Relaxed surfaces of LuCuO3 (Pnma)

Miller indices refer to the conventional cell with roughly a = 6.2 Å, b = 6.8 Å, c = 5.1 Å. A slab's termination, or an adsorbate's site, needn't be the most stable one. Unless it was free, the lattice is the bulk crystal's, which may come from another functional.

A (100) slab (8 Cu, 8 Lu and 24 O atoms), relaxed in r2SCAN:
40
Lattice="5.1326 0 0 0 6.8783 0 0 0 26.3172" pbc="T T F"
O 1.644 3.664 7.724
O 1.644 6.653 7.724
Lu 2.511 1.72 8.205
O 4.501 5.159 8.173
Cu 0.028 3.489 8.533
Cu 0.028 6.829 8.533
O 0.533 1.72 8.878
Lu 2.484 5.159 9.136
O 3.646 0.326 9.525
O 3.646 3.113 9.525
O 1.027 3.788 10.692
O 1.027 6.529 10.692
Lu 4.992 1.72 11.026
O 3.203 5.159 11.311
Cu 2.552 3.45 11.635
Cu 2.552 6.868 11.635
O 1.913 1.72 11.919
Lu 0.106 5.159 12.255
O 4.076 0.352 12.585
O 4.076 3.087 12.585
O 1.51 3.792 13.732
O 1.51 6.526 13.732
Lu 2.672 1.72 14.062
O 4.479 5.159 14.398
Cu 5.118 0.011 14.682
Cu 5.118 3.429 14.682
O 0.637 1.72 15.006
Lu 2.425 5.159 15.291
O 3.594 0.349 15.625
O 3.594 3.09 15.625
O 1.079 3.765 16.792
O 1.079 6.552 16.792
Lu 5.051 1.72 17.181
O 3.099 5.159 17.44
Cu 2.594 0.05 17.784
Cu 2.594 3.39 17.784
O 1.934 1.72 18.144
Lu 5.077 5.159 18.112
O 4.21 0.225 18.593
O 4.21 3.214 18.593

A (201) slab (16 Cu, 16 Lu and 48 O atoms), relaxed in r2SCAN:
80
Lattice="6.8783 0 0 0 11.9532 0 0 0 25.7586" pbc="T T F"
O 1.343 1.326 7.65
O 1.868 8.399 8.003
Cu 2.23 11.916 8.291
Lu 1.783 6.208 8.361
Lu 5.07 2.966 8.614
O 0.211 4.172 8.581
O 3.65 1.154 8.732
O 3.079 4.13 8.665
Cu 3.521 8.79 8.746
Cu 0.23 8.885 8.739
O 0.594 10.751 8.874
O 3.738 6.998 9.035
O 6.776 7.097 8.991
O 3.262 10.593 8.999
O 5.326 9.243 9.296
Lu 1.574 2.559 9.358
O 6.225 1.506 9.5
Lu 5.285 11.482 9.71
Cu 6.849 5.011 10.248
O 5.149 4.308 10.253
Cu 3.432 4.979 10.312
O 1.715 5.682 10.389
Lu 5.231 7.528 10.816
Lu 1.815 10.552 10.814
O 1.771 0.885 10.905
O 3.156 8.635 11.277
O 0.443 8.664 11.276
Cu 3.48 1.283 11.543
O 3.133 3.066 11.497
Cu 0.019 1.282 11.554
O 0.367 3.084 11.553
O 6.57 11.422 11.589
O 3.884 11.453 11.55
O 6.518 5.91 11.806
O 3.821 5.877 11.86
O 5.162 1.686 12.233
Lu 1.764 7.044 12.19
Lu 5.198 3.907 12.465
O 5.24 8.736 12.747
Cu 3.514 9.43 12.885
Cu 0.075 9.471 12.873
O 1.801 10.166 13.012
Lu 1.758 3.041 13.293
O 1.723 5.262 13.526
Lu 5.203 11.857 13.568
O 0.382 1.071 13.899
O 3.079 1.038 13.953
O 3.806 3.864 14.206
Cu 0.041 5.665 14.215
Cu 3.458 5.666 14.204
O 0.445 7.448 14.209
O 3.131 7.479 14.17
O 6.572 3.882 14.262
O 3.882 10.237 14.483
O 6.595 10.267 14.482
O 5.21 6.063 14.854
Lu 5.255 8.349 14.944
Lu 1.792 11.373 14.942
O 5.154 1.266 15.369
Cu 6.871 1.969 15.447
Cu 3.41 1.937 15.511
O 1.71 2.64 15.506
Lu 1.845 7.419 16.049
O 2.786 5.442 16.259
Lu 5.013 4.389 16.4
O 1.887 9.658 16.463
O 0.298 11.903 16.723
O 6.701 8.308 16.759
O 3.337 11.804 16.768
O 4.033 8.15 16.884
O 0.21 5.794 17.027
Cu 3.67 10.016 17.02
Cu 0.082 10.111 17.012
O 6.518 2.818 17.093
Lu 1.631 3.982 17.144
O 3.65 2.776 17.178
Lu 5.222 0.74 17.397
Cu 5.669 6.985 17.468
O 5.307 10.502 17.756
O 4.782 5.622 18.108

A (301) slab (24 Cu, 24 Lu and 72 O atoms), relaxed in r2SCAN with the first 47 atoms held:
120
Lattice="6.8783 0 0 0 16.571 0 0 0 26.8342" pbc="T T F"
O 1.72 11.55 11.414
O 3.798 0.059 11.487
O 6.519 0.059 11.487
Lu 1.72 9.312 11.537
Lu 1.72 1.253 11.627
O 0.359 13.812 11.626
O 3.08 13.812 11.626
Cu 0 3.759 11.941
Cu 3.439 3.759 11.941
O 1.72 4.48 11.897
Cu 0 12.044 11.941
Cu 3.439 12.044 11.941
O 5.159 3.038 11.984
Lu 5.159 6.265 12.255
O 3.798 10.276 12.255
O 6.519 10.276 12.255
Lu 5.159 14.777 12.345
O 0.359 7.459 12.395
O 3.08 7.459 12.395
O 5.159 12.539 12.468
O 1.72 16.319 13.311
O 3.798 4.828 13.383
O 6.519 4.828 13.383
Lu 1.72 14.081 13.434
O 0.359 2.011 13.523
O 3.08 2.011 13.523
Lu 1.72 6.022 13.524
Cu 0 0.243 13.838
Cu 3.439 0.243 13.838
Cu 0 8.528 13.838
Cu 3.439 8.528 13.838
O 1.72 9.249 13.794
O 5.159 7.807 13.881
Lu 5.159 2.975 14.242
Lu 5.159 11.034 14.152
O 3.798 15.046 14.152
O 6.519 15.046 14.152
O 0.359 12.228 14.292
O 3.08 12.228 14.292
O 5.159 0.737 14.365
O 1.72 4.517 15.207
Lu 1.72 2.28 15.33
O 3.798 9.597 15.28
O 6.519 9.597 15.28
O 0.359 6.78 15.42
O 3.08 6.78 15.42
Lu 1.72 10.792 15.42
O 1.72 1.919 7.386
O 0.222 4.227 7.957
O 3.217 4.227 7.957
Lu 1.72 16.358 7.966
Cu 0.057 2.397 8.056
Cu 3.382 2.397 8.056
O 5.159 10.18 8.146
O 1.72 11.26 8.168
Cu 0.071 10.568 8.401
Cu 3.368 10.568 8.401
O 3.634 0.65 8.536
O 6.683 0.65 8.536
O 0.305 14.426 8.544
O 3.134 14.426 8.544
O 5.159 2.745 8.577
Lu 5.159 4.831 8.721
Lu 5.159 13.345 8.704
O 1.72 6.787 9.421
Lu 1.72 4.547 9.565
O 3.794 11.929 9.661
O 6.523 11.929 9.661
Lu 1.72 13.013 9.69
O 0.301 9.106 9.78
O 3.138 9.106 9.78
Cu 0.036 7.303 9.972
Cu 3.404 7.303 9.972
O 5.159 14.839 10.136
Cu 3.449 15.529 10.052
Cu 6.868 15.529 10.052
O 1.72 16.185 10.077
Lu 5.159 1.46 10.345
O 3.784 5.54 10.351
O 6.534 5.54 10.351
O 0.344 2.672 10.511
O 3.095 2.672 10.511
O 5.159 7.739 10.488
Lu 5.159 9.952 10.489
O 1.72 14.012 15.631
Cu 0.012 5.03 15.745
Cu 3.427 5.03 15.745
O 5.159 12.651 15.698
Cu 0.01 13.311 15.725
Cu 3.43 13.311 15.725
O 3.8 3.244 16.033
O 6.518 3.244 16.033
Lu 5.159 15.865 16.146
O 5.159 5.536 16.194
Lu 5.159 7.793 16.216
O 0.33 0.383 16.313
O 3.11 0.383 16.313
Lu 1.72 15.449 17.102
O 1.72 9.4 17.177
O 0.227 11.608 17.214
O 3.212 11.608 17.214
O 3.746 14.384 17.237
O 6.571 14.384 17.237
Lu 1.72 7.069 17.275
O 1.72 2.145 17.569
Cu 3.486 1.538 17.732
Cu 6.831 1.538 17.732
Cu 3.464 9.86 17.706
Cu 6.853 9.86 17.706
O 5.159 0.782 17.832
O 3.68 8.083 17.843
O 6.638 8.083 17.843
Lu 5.159 12.456 17.8
Lu 5.159 4.095 17.883
O 0.328 5.329 17.967
O 3.112 5.329 17.967
O 5.159 10.349 18.341
Lu 1.72 3.92 18.764
O 3.681 2.844 18.975
O 6.637 2.844 18.975

A (110) slab (12 Cu, 12 Lu and 36 O atoms), relaxed in r2SCAN:
60
Lattice="5.1326 0 0 0 9.2096 0 0 0 29.4203" pbc="T T F"
O 4.528 2.821 7.819
O 1.583 1.235 8.194
Lu 2.446 3.162 8.449
O 1.313 5.148 8.596
Cu 5.087 1.589 8.978
Cu 2.581 6.204 9.218
O 3.806 7.483 9.324
Lu 2.547 9.197 9.774
O 3.347 4.676 9.936
O 3.594 1.926 10.001
O 0.526 0.443 10.37
O 1.113 3.186 10.423
Lu 0.236 5.195 10.577
O 1.446 7.248 10.673
Cu 5.004 8.12 11.175
Cu 2.646 3.566 11.337
O 3.541 9.062 11.807
Lu 5.053 1.83 11.997
O 4.416 6.618 12.097
O 4.161 3.903 12.285
O 1.528 5.25 12.578
O 1.959 2.459 12.68
Lu 2.422 7.301 12.9
O 1.05 0.067 13.109
Cu 5.108 5.588 13.516
Cu 2.583 0.962 13.603
O 4.117 1.848 14.066
Lu 2.689 3.89 14.249
O 3.592 5.96 14.487
O 3.216 8.663 14.512
O 0.65 4.526 14.909
O 1.025 7.229 14.933
Lu 0.123 0.089 15.171
O 1.55 2.131 15.355
Cu 0.017 3.017 15.817
Cu 2.541 7.6 15.904
O 3.617 3.912 16.311
Lu 4.988 5.887 16.521
O 4.525 1.52 16.74
O 4.094 7.939 16.842
O 1.595 0.076 17.135
O 1.85 6.571 17.323
Lu 2.487 2.149 17.424
O 0.975 4.127 17.613
Cu 0.08 0.413 18.083
Cu 2.438 5.069 18.245
O 4.012 5.941 18.747
Lu 2.802 7.994 18.843
O 3.679 0.794 18.997
O 3.092 3.536 19.05
O 1.028 2.053 19.419
O 0.781 8.513 19.484
Lu 5.114 3.992 19.646
O 1.24 5.705 20.096
Cu 0.015 6.985 20.202
Cu 2.521 2.39 20.442
O 3.879 8.041 20.824
Lu 5.012 0.817 20.971
O 4.15 2.745 21.226
O 1.961 1.158 21.601

A (210) slab (32 Cu, 32 Lu and 96 O atoms), relaxed in r2SCAN with the first 52 atoms held:
160
Lattice="10.2652 0 0 0 15.0582 0 0 0 26.4296" pbc="T T F"
Lu 2.444 7.461 11.696
Lu 7.577 7.461 11.696
Lu 0.122 14.991 11.696
Lu 5.255 14.991 11.696
Cu 0 5.633 11.816
Cu 5.133 5.633 11.816
Cu 2.566 13.162 11.816
Cu 7.699 13.162 11.816
Lu 2.688 3.804 11.936
Lu 7.821 3.804 11.936
Lu 5.011 11.333 11.936
Lu 10.143 11.333 11.936
O 1.527 1.778 12.497
O 6.659 1.778 12.497
O 1.04 9.307 12.497
O 6.172 9.307 12.497
O 0.654 4.186 12.796
O 5.787 4.186 12.796
O 3.606 5.689 12.826
O 8.739 5.689 12.826
O 1.912 11.716 12.796
O 7.045 11.716 12.796
O 4.093 13.218 12.826
O 9.226 13.218 12.826
Cu 0 2.491 13.215
Cu 5.133 2.491 13.215
Cu 2.566 10.02 13.215
Cu 7.699 10.02 13.215
O 4.478 0.795 13.634
O 9.611 0.795 13.634
O 1.04 6.821 13.604
O 6.172 6.821 13.604
O 3.22 8.324 13.634
O 8.353 8.324 13.634
O 1.527 14.35 13.604
O 6.659 14.35 13.604
O 3.606 3.203 13.933
O 8.739 3.203 13.933
O 4.093 10.732 13.933
O 9.226 10.732 13.933
Lu 2.444 1.178 14.494
Lu 7.577 1.178 14.494
Lu 0.122 8.707 14.494
Lu 5.255 8.707 14.494
Cu 2.566 6.878 14.614
Cu 7.699 6.878 14.614
Cu 0 14.407 14.614
Cu 5.133 14.407 14.614
Lu 5.011 5.049 14.733
Lu 10.143 5.049 14.733
Lu 2.688 12.578 14.733
Lu 7.821 12.578 14.733
O 9.897 1.853 7.616
O 2.935 9.382 7.616
O 5.91 4.028 8.035
O 6.922 11.557 8.035
O 7.656 5.825 8.108
O 5.175 13.354 8.108
Cu 10.108 0.235 8.186
O 3.357 6.113 8.193
Cu 2.724 7.764 8.186
O 9.474 13.642 8.193
O 0.897 4.847 8.301
O 1.669 12.377 8.301
O 3.583 0.934 8.581
O 9.248 8.463 8.581
Lu 9.628 6.308 8.738
Lu 3.204 13.837 8.738
Cu 7.506 4.196 8.862
Cu 5.326 11.725 8.862
Lu 5.505 6.015 8.952
Lu 7.327 13.544 8.952
Cu 2.568 4.719 9.082
Cu 10.264 12.248 9.082
Lu 5.008 2.435 9.212
Lu 7.824 9.964 9.212
Lu 0.064 2.988 9.289
Lu 2.502 10.517 9.289
O 6.252 0.504 9.651
O 0.885 0.669 9.66
O 6.579 8.033 9.651
O 1.682 8.198 9.66
O 2.053 3.094 9.925
O 8.97 4.537 9.939
O 0.513 10.623 9.925
O 3.861 12.066 9.939
O 7.033 2.85 10.016
O 4.148 4.455 10.027
O 5.799 10.379 10.016
O 8.683 11.984 10.027
Cu 2.58 1.265 10.258
Cu 10.252 8.794 10.258
Cu 7.743 1.226 10.41
Cu 5.089 8.755 10.41
O 9.648 7.044 10.819
O 4.445 7.068 10.758
O 3.184 14.573 10.819
O 8.387 14.597 10.758
O 1.608 5.585 10.948
O 6.656 5.574 10.856
O 0.958 13.114 10.948
O 6.176 13.103 10.856
O 9.242 2.032 11.126
O 3.59 9.561 11.126
O 4.081 1.926 11.178
O 8.751 9.456 11.178
O 6.207 2.959 15.184
O 6.625 10.488 15.184
O 1.087 2.953 15.288
O 1.479 10.482 15.288
O 4.191 6.963 15.525
O 8.64 14.492 15.525
O 7.06 5.411 15.601
O 9.254 6.918 15.588
O 5.771 12.94 15.601
O 3.577 14.447 15.588
O 1.911 5.462 15.657
O 0.656 12.992 15.657
Cu 7.708 3.705 15.985
Cu 5.123 11.234 15.985
Cu 2.591 3.693 16.155
Cu 10.241 11.222 16.155
O 6.262 0.385 16.294
O 6.569 7.914 16.294
O 3.297 2 16.419
O 9.535 9.529 16.419
O 8.266 2.031 16.593
O 4.565 9.56 16.593
O 9.222 4.427 16.702
O 3.609 11.956 16.702
O 4.251 4.256 16.755
O 8.58 11.785 16.755
O 1.083 0.611 17.025
O 1.483 8.141 17.025
Lu 5.447 2.32 17.152
Lu 0.089 2.555 17.155
Cu 5.068 7.418 17.219
Lu 7.385 9.849 17.152
Lu 2.477 10.084 17.155
Cu 7.763 14.947 17.219
Lu 8.073 6.27 17.52
Lu 4.759 13.799 17.52
Cu 2.802 0.74 17.683
Cu 10.029 8.269 17.683
Lu 1.756 6.016 17.771
Lu 0.81 13.546 17.771
O 1.46 3.925 17.972
O 6.456 4.095 18.041
O 1.107 11.454 17.972
O 6.375 11.624 18.041
Cu 5.067 5.233 18.12
Cu 7.765 12.762 18.12
O 3.775 6.552 18.225
O 9.057 14.082 18.225
O 4.475 0.808 18.319
O 8.356 8.337 18.319
O 10.105 6.614 18.433
O 2.727 14.143 18.433
O 6.127 6.647 18.554
O 6.705 14.176 18.554

A (210) slab (32 Cu, 32 Lu and 96 O atoms), relaxed in r2SCAN with the first 52 atoms held:
160
Lattice="10.2652 0 0 0 15.0582 0 0 0 26.4296" pbc="T T F"
Lu 2.444 7.461 11.696
Lu 7.577 7.461 11.696
Lu 0.122 14.991 11.696
Lu 5.255 14.991 11.696
Cu 0 5.633 11.816
Cu 5.133 5.633 11.816
Cu 2.566 13.162 11.816
Cu 7.699 13.162 11.816
Lu 2.688 3.804 11.936
Lu 7.821 3.804 11.936
Lu 5.011 11.333 11.936
Lu 10.143 11.333 11.936
O 1.527 1.778 12.497
O 6.659 1.778 12.497
O 1.04 9.307 12.497
O 6.172 9.307 12.497
O 0.654 4.186 12.796
O 5.787 4.186 12.796
O 3.606 5.689 12.826
O 8.739 5.689 12.826
O 1.912 11.716 12.796
O 7.045 11.716 12.796
O 4.093 13.218 12.826
O 9.226 13.218 12.826
Cu 0 2.491 13.215
Cu 5.133 2.491 13.215
Cu 2.566 10.02 13.215
Cu 7.699 10.02 13.215
O 4.478 0.795 13.634
O 9.611 0.795 13.634
O 1.04 6.821 13.604
O 6.172 6.821 13.604
O 3.22 8.324 13.634
O 8.353 8.324 13.634
O 1.527 14.35 13.604
O 6.659 14.35 13.604
O 3.606 3.203 13.933
O 8.739 3.203 13.933
O 4.093 10.732 13.933
O 9.226 10.732 13.933
Lu 2.444 1.178 14.494
Lu 7.577 1.178 14.494
Lu 0.122 8.707 14.494
Lu 5.255 8.707 14.494
Cu 2.566 6.878 14.614
Cu 7.699 6.878 14.614
Cu 0 14.407 14.614
Cu 5.133 14.407 14.614
Lu 5.011 5.049 14.733
Lu 10.143 5.049 14.733
Lu 2.688 12.578 14.733
Lu 7.821 12.578 14.733
O 9.724 1.866 7.677
O 3.108 9.395 7.677
O 5.919 4.03 8.044
O 6.913 11.559 8.044
O 7.675 5.828 8.117
O 5.157 13.357 8.117
Cu 10.031 0.243 8.201
O 3.371 6.099 8.183
Cu 2.8 7.772 8.201
O 9.461 13.628 8.183
O 0.905 4.829 8.298
O 1.661 12.358 8.298
O 3.57 0.938 8.598
O 9.261 8.467 8.598
Lu 9.65 6.308 8.747
Lu 3.181 13.837 8.747
Cu 7.519 4.195 8.865
Cu 5.312 11.724 8.865
Lu 5.517 6.015 8.952
Lu 7.315 13.544 8.952
Cu 2.576 4.713 9.077
Cu 10.255 12.242 9.077
Lu 5.007 2.441 9.228
Lu 7.824 9.97 9.228
Lu 0.061 2.976 9.305
Lu 2.506 10.505 9.305
O 0.875 0.656 9.641
O 1.691 8.185 9.641
O 6.25 0.506 9.653
O 6.582 8.035 9.653
O 2.067 3.078 9.919
O 8.984 4.539 9.949
O 0.499 10.607 9.919
O 3.847 12.068 9.949
O 7.037 2.852 10.02
O 4.151 4.46 10.032
O 5.794 10.381 10.02
O 8.681 11.989 10.032
Cu 2.58 1.267 10.278
Cu 10.252 8.796 10.278
Cu 7.742 1.226 10.413
Cu 5.089 8.755 10.413
O 4.446 7.068 10.759
O 9.649 7.054 10.824
O 3.182 14.583 10.824
O 8.385 14.597 10.759
O 1.603 5.58 10.94
O 6.658 5.574 10.857
O 0.963 13.11 10.94
O 6.174 13.103 10.857
O 9.241 2.032 11.14
O 3.591 9.561 11.14
O 4.1 1.942 11.205
O 8.731 9.471 11.205
O 6.207 2.958 15.184
O 6.625 10.487 15.184
O 1.084 2.95 15.285
O 1.482 10.479 15.285
O 4.192 6.963 15.526
O 8.64 14.492 15.526
O 7.059 5.41 15.604
O 9.255 6.918 15.589
O 5.773 12.939 15.604
O 3.576 14.447 15.589
O 1.912 5.461 15.655
O 0.654 12.99 15.655
Cu 7.707 3.705 15.987
Cu 5.125 11.234 15.987
Cu 2.589 3.691 16.155
Cu 10.242 11.22 16.155
O 6.261 0.383 16.294
O 6.571 7.912 16.294
O 3.295 1.996 16.421
O 9.537 9.525 16.421
O 8.266 2.03 16.593
O 4.565 9.559 16.593
O 9.223 4.427 16.703
O 3.609 11.956 16.703
O 4.251 4.254 16.756
O 8.58 11.783 16.756
O 1.08 0.61 17.029
O 1.486 8.139 17.029
Lu 5.446 2.317 17.152
Lu 0.086 2.553 17.151
Cu 5.07 7.414 17.219
Lu 7.386 9.846 17.152
Lu 2.48 10.082 17.151
Cu 7.762 14.944 17.219
Lu 8.074 6.27 17.519
Lu 4.758 13.799 17.519
Cu 2.8 0.737 17.686
Cu 10.031 8.266 17.686
Lu 1.758 6.017 17.768
Lu 0.808 13.546 17.768
O 1.467 3.921 17.963
O 6.455 4.088 18.045
O 1.1 11.45 17.963
O 6.377 11.617 18.045
Cu 5.068 5.229 18.121
Cu 7.764 12.758 18.121
O 3.776 6.549 18.227
O 9.055 14.078 18.227
O 4.473 0.806 18.321
O 8.359 8.335 18.321
O 10.108 6.611 18.435
O 2.724 14.14 18.435
O 6.129 6.643 18.554
O 6.703 14.172 18.554
